Relaxed structures: I4mm Pb2ZrTiO6(110) [perovskite (100)] on P4/nmm AgLaOS(001)

1 cell of Pb2ZrTiO6(110) on 2 of AgLaOS(001), with [1-1-1] along [110]; the film is strained by +0.8% and −2.2% in the plane and +0.7% along its normal. The learned potential PET-MAD placed the film on the substrate, for up to three pairs of terminations. DFT then relaxed up to 6 Å on each side of the interface, with the rest of the substrate held and the rest of the film rigid, and the same atoms of each slab alone.

The interface (8 Ag, 8 La, 38 O, 10 Pb, 8 S, 5 Ti and 5 Zr atoms), relaxed in r2SCAN+rVV10:
82
Lattice="4.0521 4.0521 0 -4.0521 4.0521 0 0 0 50.4" pbc="T T F"
Ag 0.002 4.048 6.729
Ag 0.002 8.1 6.729
S -0.01 2.021 7.932
S -0.01 6.073 7.932
La -2.028 4.052 9.581
La 2.024 4.052 9.581
O 2.026 2.026 10.798
O -0.001 4.051 10.772
O 4.051 4.051 10.772
O 2.025 6.078 10.798
La 0 2.026 12.027
La 0 6.078 12.027
S -2.026 4.052 13.562
S 2.026 4.052 13.562
Ag 0 0 15.3
Ag -2.026 2.026 15.3
Ag 2.026 2.026 15.3
Ag 0 4.052 15.3
S 0 2.026 17.038
S 0 6.078 17.038
La -2.026 4.052 18.574
La 2.026 4.052 18.574
O 0.003 0.004 19.801
O 2.018 2.026 19.808
O 0.006 4.049 19.791
O 2.025 6.077 19.822
La -0.021 2.032 21.032
La -0.029 6.075 21.022
S 2.358 3.939 22.83
S -1.589 4.123 22.828
Ag 1.432 6.071 23.77
Ag 1.067 1.919 23.92
O -0.77 1.957 25.441
Zr 3.036 4.002 25.484
O -3.081 3.588 25.58
Ti -1.009 4.024 25.632
O 0.852 4.116 25.71
O -1.279 5.871 25.68
O -1.207 3.784 27.485
Pb 0.956 6.198 27.513
Pb 1.079 2.18 27.565
O 2.939 3.883 27.565
O 0.961 3.863 29.531
Ti 3.011 4.044 29.544
O -1.232 6.003 29.528
O -1.133 1.829 29.601
O -3.216 3.817 29.583
Zr -1.059 4.015 29.569
Pb 1.127 2.167 31.517
O 2.851 3.844 31.511
O -1.19 3.835 31.629
Pb 1.128 6.219 31.626
O -1.232 1.954 33.596
O -3.105 3.808 33.589
O 0.829 3.851 33.599
Ti -1.024 4.022 33.594
Zr 3.004 4.017 33.594
O -1.214 5.878 33.588
O -1.202 3.844 35.556
Pb 1.127 6.219 35.563
Pb 1.128 2.167 35.672
O 2.862 3.835 35.675
O -1.214 1.826 37.634
O 0.947 3.808 37.635
O -3.223 3.851 37.644
Zr -1.048 4.017 37.64
Ti 3.028 4.022 37.64
O -1.232 6.007 37.642
Pb 1.144 2.087 39.575
O 2.869 3.836 39.608
Pb 1.062 6.226 39.637
O -1.252 3.863 39.725
O -3.153 3.471 41.634
O -1.616 5.902 41.599
Ti -1.027 4.024 41.738
Zr 2.969 4.056 41.707
O -0.857 2 41.825
O 0.816 4.273 41.789
O -1.44 4.117 43.575
Pb 1.074 6.383 43.631
Pb 1.333 2.015 43.655
O 3.079 3.512 43.689

The strained slab of I4mm Pb2ZrTiO6(110) [perovskite (100)] alone (30 O, 10 Pb, 5 Ti and 5 Zr atoms), relaxed in r2SCAN+rVV10:
50
Lattice="4.0521 4.0521 0 -4.0521 4.0521 0 0 0 32" pbc="T T F"
O -1.154 1.978 6.915
O -3.063 3.884 6.903
O 0.849 3.93 6.983
Zr 3.016 4.01 6.989
O -1.107 5.89 6.954
Ti -1.056 4.003 7.093
Pb 1.032 6.081 8.593
O -1.169 3.895 8.889
O 2.923 3.888 8.95
Pb 1.107 2.131 8.951
O 0.958 3.855 10.925
O -1.256 6.003 10.937
O -1.121 1.822 10.976
O -3.219 3.837 11.007
Zr -1.053 4.006 10.984
Ti 3.035 4.03 10.979
Pb 1.128 2.164 12.92
O 2.852 3.841 12.914
O -1.189 3.832 13.032
Pb 1.129 6.215 13.029
O -1.231 1.951 14.999
O -3.104 3.805 14.992
O 0.83 3.848 15.001
Ti -1.023 4.019 14.997
Zr 3.005 4.014 14.997
O -1.213 5.875 14.991
O -1.2 3.841 16.959
Pb 1.128 6.216 16.965
Pb 1.129 2.163 17.075
O 2.863 3.832 17.078
O -1.213 1.823 19.037
O -3.222 3.848 19.047
O 0.948 3.805 19.038
Zr -1.047 4.014 19.043
Ti 3.029 4.019 19.043
O -1.231 6.003 19.045
Pb 1.145 2.084 20.978
O 2.871 3.832 21.011
Pb 1.063 6.223 21.04
O -1.251 3.86 21.128
O -3.152 3.468 23.037
O -1.615 5.899 23.002
Ti -1.026 4.021 23.141
Zr 2.97 4.053 23.11
O -0.856 1.997 23.228
O 0.817 4.27 23.192
O -1.439 4.114 24.978
Pb 1.075 6.38 25.033
Pb 1.335 2.012 25.057
O 3.08 3.509 25.092

The interface (8 Ag, 8 La, 38 O, 10 Pb, 8 S, 5 Ti and 5 Zr atoms), relaxed in r2SCAN+rVV10:
82
Lattice="4.0521 4.0521 0 -4.0521 4.0521 0 0 0 51.2" pbc="T T F"
Ag 0.002 4.048 6.9
Ag 0.002 8.1 6.9
S -0.01 2.021 8.103
S -0.01 6.073 8.103
La -2.028 4.052 9.752
La 2.024 4.052 9.752
O -0.001 4.051 10.943
O 4.051 4.051 10.943
O 2.026 2.026 10.969
O 2.025 6.078 10.969
La 0 2.026 12.198
La 0 6.078 12.198
S -2.026 4.052 13.734
S 2.026 4.052 13.734
Ag 0 0 15.472
Ag -2.026 2.026 15.472
Ag 2.026 2.026 15.472
Ag 0 4.052 15.472
S 0 2.026 17.209
S 0 6.078 17.209
La -2.026 4.052 18.745
La 2.026 4.052 18.745
O 0.001 0.004 19.963
O -2.024 2.027 19.983
O 2.028 2.029 19.995
O 0.005 4.057 19.968
La -0.003 2.032 21.208
La 0.005 6.088 21.205
S -1.991 4.046 22.766
S 2.088 4.147 22.876
Ag 2.021 2.07 24.056
Ag -2.172 2.229 24.269
O 1.212 1.661 26.134
Pb 0.04 3.8 26.142
Pb 3.806 3.938 26.063
O 1.865 5.278 26.237
O -0.276 5.827 27.959
O -2.093 3.489 28.056
Zr -2.274 5.65 28.125
Ti 1.781 5.695 28.131
O 1.273 3.587 28.187
O -0.424 1.143 28.254
O 1.563 5.502 30.091
Pb -0.098 3.718 30.153
O -2.471 5.533 30.21
Pb -0.173 7.861 30.226
O -0.324 1.424 32.171
O 1.567 3.494 32.17
O -2.503 3.623 32.179
O -0.442 5.519 32.181
Ti -2.296 5.69 32.176
Zr 1.733 5.685 32.177
O -2.473 5.512 34.139
Pb -0.144 7.887 34.145
Pb -0.143 3.834 34.254
O 1.591 5.503 34.257
O -0.442 1.467 36.227
O -2.485 3.494 36.216
O 1.549 3.623 36.224
O -0.324 5.476 36.217
Zr -2.319 5.685 36.222
Ti 1.757 5.69 36.222
Pb -0.144 3.835 38.191
O 1.58 5.512 38.184
O -2.461 5.503 38.303
Pb -0.143 7.887 38.3
O 1.643 3.494 40.221
O -0.443 5.52 40.226
Ti -2.288 5.711 40.236
Zr 1.724 5.676 40.237
O -0.318 1.453 40.265
O -2.53 3.62 40.288
Pb -0.15 7.854 42.239
O -2.432 5.572 42.267
O 1.636 5.559 42.326
Pb -0.242 3.716 42.646
Ti 1.738 5.68 44.123
Zr -2.313 5.692 44.227
O -0.425 1.558 44.273
O -2.376 3.516 44.26
O 1.619 3.659 44.311
O -0.285 5.569 44.294

The strained slab of I4mm Pb2ZrTiO6(110) [perovskite (100)] alone (30 O, 10 Pb, 5 Ti and 5 Zr atoms), relaxed in r2SCAN+rVV10:
50
Lattice="4.0521 4.0521 0 -4.0521 4.0521 0 0 0 32" pbc="T T F"
O 1.27 1.743 6.915
Pb 0.085 3.784 6.977
Pb 3.832 4.046 6.951
O 1.875 5.315 7.027
O -2.006 3.533 8.805
O -0.229 5.919 8.774
Zr -2.23 5.686 8.89
Ti 1.782 5.738 8.863
O -0.381 1.115 9
O 1.25 3.618 8.969
O 1.638 5.515 10.869
Pb -0.058 3.756 10.962
O -2.467 5.599 10.988
Pb -0.175 7.926 11.021
O -0.297 1.474 12.954
O 1.594 3.544 12.953
O -2.477 3.672 12.961
O -0.415 5.569 12.963
Ti -2.269 5.74 12.959
Zr 1.76 5.735 12.959
O -2.446 5.561 14.921
Pb -0.117 7.936 14.927
Pb -0.116 3.884 15.036
O 1.618 5.553 15.039
O -0.415 1.517 17.009
O -2.458 3.544 16.998
O 1.575 3.672 17.006
O -0.297 5.526 16.999
Zr -2.292 5.735 17.004
Ti 1.784 5.74 17.004
Pb -0.117 3.884 18.973
O 1.606 5.561 18.966
O -2.434 5.553 19.085
Pb -0.116 7.936 19.082
O -0.291 1.503 21.047
O 1.67 3.543 21.003
O -0.416 5.57 21.008
Zr 1.751 5.725 21.019
Ti -2.261 5.76 21.018
O -2.503 3.67 21.07
O -2.405 5.622 23.049
Pb -0.123 7.904 23.021
O 1.663 5.608 23.108
Pb -0.215 3.765 23.428
Ti 1.765 5.73 24.904
O -2.349 3.566 25.042
Zr -2.286 5.742 25.009
O -0.398 1.608 25.055
O 1.646 3.708 25.093
O -0.258 5.619 25.076
